Relaxed point defects in CuInSi2O6 (C2/c)

Each is one defect in a periodic cell, named by the atoms that it adds and removes. Nearby atoms may have rearranged, and its site needn't be the most stable one. Unless it was free, the lattice is the bulk crystal's, which may come from another functional.

O in place of one Si atom (Cu8In8O49Si15, charge -3, atomic moments summing to 1 μB), loosely relaxed in r2SCAN:
80
Lattice="-9.8703 0 0.0576 -3.8053 0 10.0332 -1.9026 9.3729 5.0166" pbc="T T T"
O -9.08 0.706 0.854
Si -3.443 0.813 1.156
O -1.921 0.705 1.751
O -7.114 2.503 2.161
O -4.379 0.206 2.35
O -2.407 4.531 2.729
O -9.86 2.513 3.277
O -4.913 4.178 3.325
In -1.444 1.072 3.73
Si -9.359 3.968 3.732
Cu -6.481 2.149 3.824
In -6.38 5.732 3.779
Si -3.415 4.02 3.908
O -2.921 2.538 4.349
O -7.882 4.216 4.387
O -7.697 7.305 4.352
O -8.223 0.273 5.03
O -10.363 4.394 4.966
O -3.407 4.953 5.253
O -10.87 6.839 5.609
O -5.841 2.232 5.703
O -10.755 0.685 5.771
O -5.924 5.544 5.875
Si -5.328 0.772 6.185
Cu -2.429 2.553 6.225
Si -10.32 5.459 6.206
Si -9.192 0.719 6.274
In -7.319 3.685 6.34
Cu -7.339 7.309 6.297
In -12.14 8.434 6.279
Si -4.371 5.539 6.432
O -8.717 8.626 6.608
O -3.804 0.687 6.783
O -8.729 2.17 6.799
O -8.796 5.374 6.819
O -3.809 6.986 6.86
O -6.335 0.248 7.355
O -11.291 5.051 7.461
O -4.377 4.538 7.719
O -9.262 7.992 7.824
O -11.789 2.586 8.128
O -6.855 4.011 8.342
O -6.742 7.13 8.283
O -11.804 8.672 8.383
Si -11.275 3.997 8.713
Si -6.294 8.635 8.685
Cu -8.749 2.058 8.848
Cu -3.374 6.908 8.76
In -13.01 1.008 8.908
Si -5.324 3.921 8.918
In -8.389 5.82 8.867
Si -10.323 8.407 8.995
O -4.739 2.487 9.332
O -9.745 4.041 9.29
O -4.774 8.769 9.285
O -9.821 0.68 9.703
O -10.025 7.002 9.767
O -12.263 4.443 9.931
O -7.266 9.162 9.889
O -5.289 4.878 10.242
O -12.824 6.855 10.712
O -7.674 2.312 10.817
O -7.8 5.351 10.832
Si -12.254 5.434 11.237
Cu -13.835 2.385 11.312
In -14.144 8.385 11.35
In -9.373 3.451 11.38
Si -6.282 5.444 11.404
Cu -9.26 7.151 11.492
O -10.751 5.414 11.827
O -5.769 6.925 11.821
O -11.054 8.919 12.413
O -13.241 4.94 12.451
O -8.651 7.168 13.309
O -13.53 8.743 13.309
Cu -5.255 6.892 13.712
Si -8.163 8.657 13.695
Si -11.943 8.779 13.824
O -6.63 8.672 14.192
O -9.107 9.21 14.894

O in place of one In atom (Cu8In7O49Si16, charge -5), loosely relaxed in r2SCAN:
80
Lattice="-9.8703 0 0.0576 -3.8053 0 10.0332 -1.9026 9.3729 5.0166" pbc="T T T"
O -6.375 0.145 0.157
O -8.88 0.619 0.775
Si -3.444 0.634 1.231
Si -7.356 0.679 1.351
O -1.863 0.657 1.697
O -6.827 2.138 1.801
O -4.308 0.182 2.488
O -2.418 4.528 2.585
O -9.88 2.463 3.192
O -4.874 3.974 3.337
Si -9.348 3.913 3.647
Cu -6.366 2.101 3.697
In -1.543 0.844 3.819
Si -3.287 3.969 3.804
In -6.314 5.654 3.767
Cu -11.091 6.902 3.916
O -7.867 7.135 4.135
O -2.801 2.511 4.298
O -7.825 4.005 4.271
O -10.286 4.458 4.887
O -8.257 0.243 5.201
O -3.294 4.902 5.167
O -5.995 2.195 5.601
O -10.667 1.042 5.794
O -5.799 5.256 5.77
O -10.657 6.923 5.797
Cu -7.408 7.302 5.957
Si -5.371 0.784 6.107
Si -10.239 5.414 6.21
Cu -12.212 2.462 6.323
In -7.26 3.711 6.302
Si -4.27 5.474 6.346
In -12.245 8.329 6.335
Si -9.211 0.84 6.392
O -3.912 6.994 6.596
O -3.911 0.991 6.712
O -8.738 5.264 6.818
O -8.59 2.225 6.966
O -6.327 0.221 7.342
O -11.256 4.961 7.394
O -4.237 4.585 7.719
O -7.011 7.295 7.723
O -9.274 9.122 7.701
O -11.746 2.549 8.29
O -6.696 4.056 8.326
O -11.734 8.672 8.35
In -3.291 0.962 8.671
Si -11.227 4.006 8.728
Cu -8.137 2.159 8.84
In -8.074 5.803 8.823
Si -5.166 3.986 8.933
Si -6.262 8.283 8.859
Si -10.221 8.607 8.933
O -4.676 2.493 9.317
O -9.694 4.032 9.274
O -4.703 8.602 9.277
O -9.666 7.163 9.393
O -7.297 9.212 9.815
O -12.184 4.628 9.887
O -6.463 6.854 9.895
O -5.162 4.792 10.325
O -7.749 2.089 10.719
O -7.822 5.19 10.866
O -12.226 7.078 11.088
Si -6.24 5.711 11.24
Cu -14.073 7.797 11.15
Cu -4.326 2.523 11.272
In -9.13 3.595 11.301
Si -12.081 5.53 11.258
Cu -9.208 7.139 11.296
O -10.573 5.159 11.828
O -5.668 6.906 12.177
O -13.091 4.899 12.395
O -11.107 9.247 12.724
O -8.718 7.168 13.194
O -13.67 8.814 13.279
Si -8.197 8.627 13.676
Si -12.174 8.64 13.787
O -6.69 8.762 14.271
O -9.177 9.082 14.907

O in place of one In atom (Cu8In7O49Si16, charge -4, atomic moments summing to 1 μB), loosely relaxed in r2SCAN:
80
Lattice="-9.8703 0 0.0576 -3.8053 0 10.0332 -1.9026 9.3729 5.0166" pbc="T T T"
O -6.393 0.15 0.142
O -8.883 0.613 0.773
Si -3.425 0.632 1.237
Si -7.359 0.682 1.352
O -1.84 0.665 1.696
O -6.827 2.139 1.807
O -4.244 0.161 2.522
O -2.416 4.623 2.62
O -9.876 2.465 3.188
O -4.873 3.987 3.325
Si -9.34 3.914 3.645
Cu -6.366 2.106 3.705
In -1.523 0.858 3.806
Si -3.294 3.994 3.804
In -6.315 5.654 3.762
Cu -11.111 6.875 3.884
O -7.869 7.131 4.135
O -2.79 2.529 4.27
O -7.82 4.003 4.268
O -10.291 4.467 4.872
O -8.263 0.262 5.202
O -3.298 4.894 5.186
O -5.978 2.199 5.609
O -10.687 1.04 5.806
O -5.806 5.261 5.771
O -10.695 6.903 5.774
Cu -7.409 7.297 5.96
Si -5.356 0.788 6.112
Si -10.246 5.406 6.208
Cu -12.234 2.445 6.3
In -7.258 3.711 6.305
Si -9.215 0.85 6.395
Si -4.282 5.475 6.358
In -12.247 8.319 6.357
O -3.919 6.994 6.613
O -3.879 0.987 6.707
O -8.743 5.273 6.812
O -8.599 2.232 6.972
O -6.293 0.225 7.359
O -11.262 4.927 7.38
O -4.243 4.572 7.722
O -7.021 7.305 7.729
O -9.274 9.121 7.699
O -11.751 2.525 8.273
O -6.704 4.057 8.332
O -11.732 8.677 8.363
In -3.297 0.952 8.686
Si -11.231 3.984 8.722
Cu -8.134 2.161 8.849
In -8.083 5.805 8.817
Si -5.174 3.979 8.936
Si -6.254 8.279 8.863
Si -10.214 8.616 8.941
O -4.687 2.482 9.317
O -9.7 4.023 9.27
O -9.664 7.173 9.41
O -4.686 8.594 9.351
O -7.279 9.207 9.828
O -12.19 4.601 9.883
O -6.443 6.845 9.886
O -5.159 4.781 10.337
O -7.755 2.081 10.739
O -7.822 5.19 10.859
O -12.327 7.063 11.03
Si -12.1 5.521 11.239
Si -6.247 5.712 11.221
Cu -14.082 7.888 11.197
Cu -4.321 2.523 11.269
In -9.143 3.602 11.295
Cu -9.191 7.145 11.303
O -10.587 5.201 11.811
O -5.632 6.947 12.123
O -13.1 4.908 12.396
O -11.117 9.233 12.709
O -8.707 7.163 13.194
O -13.673 8.764 13.245
Si -8.18 8.617 13.683
Si -12.169 8.634 13.788
O -6.659 8.707 14.271
O -9.153 9.084 14.913

Cu in place of one O atom (Cu9In8O47Si16, charge +1), loosely relaxed in r2SCAN:
80
Lattice="-9.8703 0 0.0576 -3.8053 0 10.0332 -1.9026 9.3729 5.0166" pbc="T T T"
O -6.35 0.233 0.247
O -8.895 0.528 0.82
Si -3.448 0.74 1.156
Si -7.369 0.653 1.453
O -1.909 0.679 1.737
O -4.428 0.274 2.384
O -2.382 4.398 2.692
O -9.849 2.5 3.188
Cu -6.552 2.293 3.338
O -4.889 4.008 3.364
Si -9.348 3.957 3.718
In -11.293 0.989 3.84
In -6.307 5.745 3.841
Cu -11.264 6.845 3.849
Si -3.344 3.918 3.927
O -7.786 3.959 4.239
O -2.836 2.464 4.414
O -7.826 7.152 4.415
O -10.308 4.408 4.941
O -8.294 0.214 5.232
O -3.309 4.931 5.211
O -5.955 2.125 5.458
O -10.775 6.869 5.732
O -5.829 5.278 5.839
O -10.792 0.649 5.866
Si -5.399 0.741 6.097
Si -10.273 5.416 6.232
In -7.268 3.593 6.287
Cu -7.317 7.17 6.289
In -2.395 8.295 6.26
Si -9.257 0.725 6.449
Cu -12.216 2.503 6.371
Si -4.3 5.397 6.424
O -3.865 0.699 6.717
O -8.737 5.296 6.791
O -8.757 2.19 6.919
O -3.837 6.872 6.899
O -6.347 0.302 7.367
O -11.26 4.958 7.46
O -4.248 4.407 7.727
O -9.198 9.07 7.782
O -6.782 7.145 8.153
O -11.744 2.492 8.279
O -6.763 3.996 8.321
O -11.737 8.703 8.346
Si -11.2 3.944 8.728
Si -6.303 8.603 8.665
In -3.341 0.991 8.759
Cu -8.251 2.174 8.806
In -8.215 5.696 8.805
Cu -3.351 6.864 8.784
Si -5.246 3.928 8.931
Si -10.225 8.577 8.969
O -9.671 4.037 9.303
O -4.772 8.695 9.256
O -4.732 2.473 9.437
O -9.721 7.112 9.427
O -7.284 9.029 9.893
O -12.14 4.374 10.057
O -5.221 4.919 10.23
O -7.739 2.202 10.693
O -12.716 6.926 10.713
O -7.727 5.329 10.844
In -9.13 3.668 11.339
Si -12.175 5.529 11.27
Cu -9.196 7.176 11.309
In -4.318 8.374 11.3
Cu -14.157 2.447 11.368
Cu -11.672 2.849 11.429
Si -6.201 5.415 11.444
O -10.647 5.451 11.847
O -5.699 6.871 11.941
O -13.154 4.981 12.468
O -11.124 9.112 12.767
O -8.703 7.193 13.195
O -13.638 8.738 13.378
Si -8.216 8.66 13.671
Si -12.109 8.626 13.973
O -6.687 8.73 14.263
O -9.182 9.117 14.913

Cu in place of one O atom (Cu9In8O47Si16, charge -1), loosely relaxed in r2SCAN:
80
Lattice="-9.8703 0 0.0576 -3.8053 0 10.0332 -1.9026 9.3729 5.0166" pbc="T T T"
O -6.449 0.229 0.219
O -9.025 0.231 0.713
Si -3.417 0.706 1.098
Si -7.58 0.733 1.341
O -1.909 0.597 1.721
O -4.434 0.279 2.311
O -2.319 4.454 2.759
O -9.872 2.481 3.26
Cu -6.421 2.448 3.425
O -4.792 4.25 3.498
In -1.447 1.013 3.745
Si -9.363 3.94 3.732
In -6.31 5.751 3.842
Cu -11.259 6.867 3.846
Si -3.286 4.017 4.012
O -7.814 3.99 4.282
O -2.833 2.517 4.433
O -7.845 7.165 4.417
O -10.315 4.373 4.98
O -8.324 0.239 5.211
O -3.217 4.962 5.352
O -5.936 2.213 5.541
O -10.791 6.826 5.726
O -10.826 0.658 5.844
O -5.835 5.291 5.875
Si -5.428 0.789 6.102
In -2.477 8.202 6.238
In -7.3 3.636 6.324
Si -10.285 5.396 6.255
Cu -7.369 7.213 6.29
Si -9.292 0.736 6.425
Cu -12.212 2.524 6.384
Si -4.321 5.387 6.477
O -3.898 0.701 6.719
O -8.743 5.312 6.805
O -8.804 2.205 6.895
O -3.925 6.883 6.948
O -6.394 0.32 7.342
O -11.265 4.98 7.495
O -9.275 9.195 7.726
O -4.258 4.406 7.777
O -6.845 7.19 8.163
O -11.757 2.524 8.272
O -11.784 8.694 8.349
O -6.769 4.03 8.35
Si -6.357 8.662 8.626
In -3.354 0.996 8.764
Cu -8.289 2.184 8.777
Si -11.181 3.959 8.768
Cu -3.411 6.879 8.8
In -8.244 5.697 8.851
Si -10.248 8.636 8.913
Si -5.261 3.906 8.971
O -4.833 8.755 9.234
O -9.636 4.051 9.263
O -4.758 2.444 9.432
O -9.726 7.171 9.354
O -7.327 9.139 9.845
O -12.103 4.443 10.076
O -5.205 4.893 10.27
O -7.57 2.174 10.578
O -12.841 6.926 10.709
O -7.7 5.299 10.869
Cu -9.256 7.163 11.246
Cu -13.88 2.361 11.333
Si -12.226 5.568 11.303
In -4.369 8.409 11.268
Cu -11.46 2.882 11.425
In -9.039 3.515 11.432
Si -6.187 5.417 11.47
O -10.753 5.723 11.904
O -5.718 6.894 11.927
O -13.198 4.971 12.489
O -11.163 9.125 12.746
O -8.736 7.194 13.125
O -13.66 8.718 13.329
Si -8.252 8.641 13.617
Si -12.143 8.628 13.961
O -6.735 8.676 14.193
O -9.209 9.05 14.884

Cu in place of one O atom (Cu9In8O47Si16, charge -3), loosely relaxed in r2SCAN:
80
Lattice="-9.8703 0 0.0576 -3.8053 0 10.0332 -1.9026 9.3729 5.0166" pbc="T T T"
O -6.349 0.025 0.48
O -8.895 0.191 1.168
Si -3.369 0.741 1.208
Si -7.382 0.445 1.76
O -1.849 0.606 1.804
O -4.362 0.292 2.434
O -2.406 4.483 2.689
Cu -7.011 2.28 2.976
O -9.941 2.44 3.163
O -4.929 4.074 3.325
Si -9.36 3.874 3.591
In -6.325 5.677 3.779
In -11.233 0.949 3.895
Si -3.412 3.939 3.857
O -7.794 3.827 4.148
O -2.923 2.444 4.242
O -7.751 7.099 4.457
O -10.256 4.386 4.847
O -5.35 9.08 4.961
O -3.344 4.887 5.206
O -8.259 0.131 5.33
O -10.734 6.879 5.451
O -5.874 5.313 5.814
O -10.729 0.63 5.944
O -5.742 2.316 5.955
Cu -2.386 2.595 6.063
Si -10.21 5.493 6.051
Si -5.307 0.831 6.324
In -7.309 3.625 6.258
Si -4.347 5.366 6.403
Cu -7.167 7.215 6.381
In -12.229 8.144 6.387
Si -9.208 0.692 6.542
O -8.682 5.391 6.622
O -3.78 0.691 6.923
O -3.905 6.847 6.88
O -8.686 2.162 6.957
O -11.222 5.264 7.305
O -6.318 0.199 7.45
O -4.325 4.421 7.721
O -11.656 2.805 7.851
O -9.198 8.547 7.874
O -6.858 4.144 8.276
O -6.732 7.237 8.321
Si -11.159 4.172 8.543
O -11.777 8.556 8.537
In -8.257 5.807 8.748
Cu -3.538 6.876 8.817
Si -6.295 8.729 8.782
Cu -8.234 2.259 8.891
Si -5.361 3.901 8.889
In -12.917 1.306 9.014
O -9.599 4.2 8.983
Si -10.253 8.416 9.118
O -5.045 2.395 9.28
O -4.766 8.786 9.371
O -12.131 4.793 9.739
O -9.792 6.981 9.684
O -7.243 9.272 9.98
O -5.255 4.88 10.203
O -7.585 2.203 10.73
Cu -11.56 2.587 10.792
O -7.769 5.295 10.79
O -12.877 6.984 10.794
Cu -13.94 2.184 11.194
In -9.298 3.545 11.209
Si -12.225 5.57 11.189
Si -6.259 5.41 11.376
Cu -9.087 7.097 11.468
In -14.193 8.453 11.499
O -5.822 6.915 11.783
O -10.772 5.642 11.864
O -13.186 4.868 12.335
O -11.087 9.156 12.917
O -8.635 7.129 13.341
O -13.562 8.757 13.482
Cu -5.317 6.955 13.636
Si -8.152 8.609 13.784
Si -12.071 8.587 14.113
O -6.648 8.644 14.354

Cu in place of one O atom (Cu9In8O47Si16, charge -2, atomic moments summing to 0.8 μB), loosely relaxed in r2SCAN:
80
Lattice="-9.8703 0 0.0576 -3.8053 0 10.0332 -1.9026 9.3729 5.0166" pbc="T T T"
O -6.307 0.077 0.451
O -8.824 0.269 1.067
Si -3.388 0.739 1.204
Si -7.311 0.458 1.758
O -1.855 0.646 1.79
O -4.357 0.269 2.435
O -2.415 4.441 2.674
Cu -6.937 2.25 3.052
O -9.93 2.452 3.12
O -4.943 4.023 3.302
Si -9.343 3.882 3.587
In -6.302 5.694 3.769
In -11.246 0.962 3.894
Si -3.421 3.912 3.853
O -7.783 3.825 4.148
O -2.904 2.441 4.293
O -7.754 7.111 4.441
O -10.255 4.378 4.836
O -5.335 9.083 4.952
O -3.357 4.889 5.176
O -8.265 0.149 5.296
O -10.756 6.861 5.505
O -5.866 5.334 5.805
O -10.737 0.653 5.93
O -5.742 2.307 5.908
Si -10.229 5.452 6.068
Cu -2.442 2.555 6.158
Si -5.311 0.825 6.295
In -7.296 3.628 6.252
Si -4.331 5.395 6.383
Cu -7.189 7.19 6.37
In -12.197 8.209 6.378
Si -9.209 0.702 6.517
O -8.699 5.37 6.643
O -3.789 0.684 6.918
O -8.687 2.169 6.948
O -3.859 6.866 6.861
O -11.251 5.128 7.288
O -6.318 0.223 7.443
O -4.316 4.445 7.704
O -9.219 8.529 7.822
O -11.744 2.707 8.002
O -6.842 4.116 8.282
O -6.743 7.211 8.308
O -11.766 8.591 8.487
Si -11.199 4.118 8.588
In -8.269 5.783 8.754
Cu -3.48 6.881 8.811
Si -6.287 8.694 8.776
Cu -8.212 2.229 8.866
Si -5.335 3.941 8.881
In -12.991 1.189 9.041
O -9.632 4.175 9.023
Si -10.248 8.425 9.092
O -4.956 2.44 9.311
O -4.757 8.755 9.365
O -12.169 4.818 9.736
O -9.794 6.994 9.672
O -7.239 9.239 9.974
O -5.257 4.904 10.203
O -7.636 2.197 10.725
O -7.778 5.294 10.796
O -12.822 7.019 10.817
Cu -11.666 2.619 10.936
Cu -4.239 2.335 11.154
In -9.342 3.551 11.189
Si -12.207 5.585 11.195
Si -6.268 5.406 11.387
Cu -9.079 7.122 11.458
In -14.19 8.443 11.5
O -10.733 5.592 11.844
O -5.805 6.896 11.831
O -13.174 4.894 12.343
O -11.085 9.149 12.882
O -8.594 7.14 13.333
O -13.563 8.799 13.492
Cu -5.309 6.902 13.68
Si -8.138 8.63 13.772
Si -12.056 8.608 14.098
O -6.622 8.728 14.344

Cu in place of one Si atom (Cu9In8O48Si15, charge -3), loosely relaxed in r2SCAN:
80
Lattice="-9.8703 0 0.0576 -3.8053 0 10.0332 -1.9026 9.3729 5.0166" pbc="T T T"
O -9.008 0.561 0.802
Si -3.475 0.724 1.167
O -1.942 0.574 1.746
Cu -7.18 0.893 1.843
O -7.063 2.75 1.975
O -2.37 4.519 2.763
O -9.804 2.479 3.242
O -4.881 4.164 3.38
Cu -6.456 2.215 3.72
Si -9.326 3.938 3.718
In -11.268 1.03 3.76
Cu -11.273 6.882 3.771
Si -3.371 3.983 3.938
In -6.391 5.773 3.882
O -2.867 2.498 4.352
O -7.841 4.137 4.368
O -7.808 7.293 4.395
O -10.339 4.35 4.946
O -8.183 0.193 5.06
O -3.326 4.907 5.288
O -5.834 2.216 5.626
O -10.802 6.81 5.644
O -10.72 0.656 5.751
O -5.858 5.363 5.879
Si -5.323 0.761 6.124
Cu -2.392 2.516 6.244
Si -10.302 5.384 6.207
Cu -8.401 7.7 6.174
Si -9.162 0.678 6.265
In -7.271 3.644 6.346
In -12.192 8.364 6.276
Si -4.337 5.448 6.459
O -3.807 0.688 6.752
O -8.709 2.14 6.782
O -8.775 5.305 6.801
O -3.797 6.907 6.884
O -6.322 0.261 7.313
O -6.327 9.327 7.276
O -11.279 4.995 7.452
O -9.101 8.527 7.705
O -4.323 4.459 7.758
O -11.791 2.564 8.175
O -6.822 3.955 8.371
O -11.719 8.625 8.351
O -6.603 6.963 8.535
Si -11.249 3.98 8.735
Si -6.275 8.513 8.683
Cu -9.091 2.026 8.783
In -8.234 5.727 8.817
Cu -13.191 6.886 8.829
In -13.085 0.984 8.874
Si -10.177 8.429 8.886
Si -5.293 3.884 8.952
O -9.695 4.025 9.266
O -4.749 8.782 9.251
O -4.745 2.435 9.373
O -9.848 6.969 9.543
O -9.911 0.611 9.809
O -7.234 9.144 9.854
O -12.195 4.477 9.957
O -5.248 4.841 10.273
O -12.77 6.87 10.726
O -7.752 5.298 10.865
O -7.673 2.253 11.004
In -4.272 8.379 11.249
Cu -13.888 2.355 11.318
Si -12.197 5.456 11.268
In -9.178 3.654 11.368
Si -6.226 5.422 11.435
Cu -9.248 7.142 11.363
O -10.698 5.509 11.88
O -5.725 6.904 11.851
O -13.188 4.955 12.473
O -11.042 8.918 12.458
O -8.733 7.192 13.237
O -13.55 8.754 13.266
Si -8.201 8.661 13.645
Si -11.984 8.764 13.812
O -6.674 8.632 14.182
O -9.145 9.256 14.818

Cu in place of one Si atom (Cu9In8O48Si15, charge -2, atomic moments summing to 1 μB), loosely relaxed in r2SCAN:
80
Lattice="-9.8703 0 0.0576 -3.8053 0 10.0332 -1.9026 9.3729 5.0166" pbc="T T T"
O -9.024 0.638 0.844
Si -3.467 0.742 1.165
O -1.933 0.592 1.751
Cu -7.264 0.885 1.753
O -6.981 2.682 1.963
O -4.442 0.006 2.265
O -2.391 4.513 2.759
O -9.817 2.468 3.216
O -4.906 4.112 3.383
Cu -6.417 2.286 3.702
Si -9.322 3.919 3.712
In -11.276 1.021 3.776
Cu -11.268 6.872 3.775
Si -3.381 3.97 3.937
In -6.389 5.786 3.888
O -7.816 4.063 4.344
O -2.873 2.489 4.356
O -7.805 7.284 4.424
O -10.323 4.361 4.934
O -8.195 0.21 5.06
O -3.342 4.906 5.277
O -5.855 2.196 5.602
O -10.808 6.825 5.652
O -10.728 0.649 5.766
O -5.866 5.348 5.878
Si -5.323 0.748 6.114
Cu -2.386 2.518 6.243
Si -10.301 5.391 6.198
Cu -8.384 7.666 6.228
Si -9.169 0.677 6.283
In -12.197 8.376 6.286
In -7.281 3.638 6.355
Si -4.344 5.448 6.456
O -3.806 0.682 6.745
O -8.715 2.136 6.806
O -8.769 5.323 6.787
O -3.8 6.909 6.88
O -6.315 0.244 7.306
O -11.272 4.995 7.445
O -9.162 8.595 7.675
O -4.326 4.461 7.758
O -11.783 2.558 8.174
O -6.821 3.956 8.373
O -11.73 8.625 8.355
O -6.61 6.986 8.484
Si -11.243 3.978 8.726
Si -6.259 8.528 8.671
Cu -9.126 1.986 8.789
In -8.215 5.722 8.809
Cu -13.197 6.869 8.834
In -13.088 0.985 8.871
Si -10.194 8.435 8.901
Si -5.293 3.888 8.953
O -9.685 4.023 9.255
O -4.738 8.769 9.255
O -4.75 2.43 9.364
O -9.804 6.989 9.534
O -9.934 0.588 9.849
O -7.242 9.149 9.829
O -12.176 4.454 9.965
O -5.241 4.829 10.284
O -12.746 6.865 10.727
O -7.746 5.335 10.862
O -7.669 2.27 10.997
Cu -13.991 2.359 11.307
In -9.151 3.699 11.336
Si -12.18 5.448 11.263
In -14.124 8.372 11.318
Si -6.219 5.426 11.439
Cu -9.234 7.155 11.38
O -10.674 5.479 11.879
O -5.706 6.902 11.861
O -13.163 4.938 12.47
O -11.046 8.918 12.479
O -8.708 7.188 13.263
O -13.56 8.755 13.293
Si -8.191 8.669 13.656
Si -11.989 8.746 13.83
O -6.659 8.668 14.205
O -9.148 9.269 14.817

Cu in place of one In atom (Cu9In7O48Si16, charge -2), loosely relaxed in r2SCAN:
80
Lattice="-9.8703 0 0.0576 -3.8053 0 10.0332 -1.9026 9.3729 5.0166" pbc="T T T"
O -6.387 0.235 0.17
O -8.899 0.629 0.809
Si -3.455 0.72 1.184
Si -7.367 0.717 1.376
O -1.925 0.629 1.755
O -6.874 2.184 1.856
O -4.437 0.232 2.386
O -2.413 4.368 2.669
O -9.873 2.475 3.197
O -4.922 4.048 3.316
Cu -6.444 2.159 3.741
Si -9.372 3.936 3.666
In -1.466 0.954 3.832
In -6.386 5.721 3.787
Cu -11.228 6.924 3.775
Si -3.388 3.921 3.894
O -2.926 2.455 4.349
O -7.844 4.043 4.27
O -7.821 7.186 4.395
O -10.333 4.429 4.895
O -8.258 0.253 5.22
O -3.353 4.928 5.189
O -5.982 2.202 5.609
O -10.794 6.885 5.709
O -10.7 0.947 5.829
O -5.851 5.344 5.818
Si -5.393 0.791 6.16
Si -10.309 5.42 6.191
Cu -2.38 2.411 6.269
In -7.312 3.69 6.298
Cu -7.315 7.252 6.296
In -2.38 8.338 6.269
Si -9.233 0.793 6.433
Si -4.318 5.422 6.41
O -3.922 0.928 6.76
O -8.776 5.342 6.78
O -3.831 6.884 6.897
O -8.635 2.198 6.988
O -6.368 0.252 7.372
O -11.276 4.931 7.411
O -4.295 4.431 7.705
O -9.231 9.11 7.703
O -11.705 2.459 8.248
O -6.807 7.184 8.199
O -6.784 4.041 8.326
O -11.716 8.724 8.34
Si -11.242 3.923 8.705
Si -6.266 8.629 8.736
In -13.161 0.952 8.764
In -8.241 5.719 8.811
Cu -3.401 6.924 8.835
Cu -8.186 2.163 8.857
Si -5.257 3.934 8.932
Si -10.199 8.637 8.941
O -9.708 4.05 9.283
O -4.756 8.72 9.292
O -4.754 2.472 9.398
O -9.682 7.18 9.416
O -12.216 4.374 9.931
O -7.299 9.139 9.898
O -5.264 4.921 10.228
O -7.752 2.188 10.744
O -12.588 6.877 10.687
O -7.775 5.294 10.828
Si -12.187 5.428 11.188
Cu -14.15 2.467 11.344
In -9.218 3.654 11.316
Cu -9.221 7.194 11.315
Cu -4.301 8.066 11.288
Si -6.248 5.422 11.447
O -10.661 5.293 11.806
O -5.85 6.869 11.955
O -13.173 4.928 12.407
O -11.139 9.133 12.722
O -8.753 7.181 13.213
O -13.682 8.714 13.335
Si -8.234 8.639 13.686
Si -12.17 8.629 13.888
O -6.718 8.725 14.29
O -9.204 9.118 14.919

Cu in place of one In atom (Cu9In7O48Si16, charge -1, atomic moments summing to 1 μB), relaxed in r2SCAN:
80
Lattice="-9.8703 0 0.0576 -3.8053 0 10.0332 -1.9026 9.3729 5.0166" pbc="T T T"
O -8.906 0.616 0.811
Si -3.452 0.716 1.183
Si -7.372 0.714 1.382
O -1.918 0.617 1.754
O -6.867 2.177 1.857
O -4.406 0.221 2.409
O -2.398 4.424 2.677
O -9.857 2.47 3.191
O -4.908 4.047 3.307
Cu -6.419 2.158 3.744
Si -9.36 3.932 3.671
In -1.439 0.97 3.794
In -6.376 5.714 3.786
Si -3.375 3.932 3.885
O -2.896 2.463 4.343
O -7.832 4.037 4.271
O -7.823 7.171 4.392
O -10.332 4.408 4.9
O -8.291 0.26 5.21
O -3.344 4.912 5.2
O -5.957 2.206 5.62
O -10.811 6.867 5.68
O -10.748 0.917 5.841
O -5.848 5.348 5.815
Si -5.376 0.795 6.167
Si -10.312 5.412 6.187
Cu -2.382 2.389 6.272
In -7.314 3.689 6.298
Cu -7.316 7.235 6.298
In -2.38 8.318 6.271
Si -9.251 0.796 6.43
Si -4.318 5.413 6.412
O -3.878 0.909 6.754
O -8.782 5.348 6.781
O -3.82 6.869 6.917
O -8.666 2.205 6.977
O -6.335 0.261 7.387
O -11.287 4.912 7.398
O -4.296 4.408 7.697
O -9.242 9.106 7.708
O -6.807 7.17 8.204
O -11.734 2.464 8.256
O -6.795 4.036 8.325
O -11.735 8.693 8.349
In -3.319 0.969 8.745
Si -11.255 3.933 8.714
Si -6.271 8.608 8.744
In -8.253 5.71 8.811
Cu -8.204 2.164 8.853
Si -5.268 3.931 8.926
Cu -3.425 6.939 8.863
Si -10.209 8.629 8.942
O -9.721 4.045 9.29
O -4.752 8.674 9.337
O -4.772 2.469 9.406
O -9.691 7.175 9.425
O -12.232 4.425 9.921
O -7.278 9.131 9.917
O -10.224 0.222 10.187
O -5.251 4.934 10.211
O -7.762 2.18 10.743
O -12.644 6.906 10.739
O -7.765 5.308 10.826
Si -12.203 5.447 11.205
Cu -4.284 2.484 11.288
In -9.22 3.658 11.314
Cu -9.22 7.195 11.316
Cu -4.282 8.259 11.286
Si -6.233 5.446 11.426
O -10.672 5.308 11.807
O -5.793 6.905 11.891
O -13.185 4.937 12.421
O -11.156 9.13 12.711
O -8.744 7.178 13.205
O -13.682 8.673 13.292
Si -8.225 8.631 13.688
Cu -15.008 6.939 13.765
Si -12.162 8.609 13.884
O -6.698 8.694 14.282
O -9.192 9.111 14.921
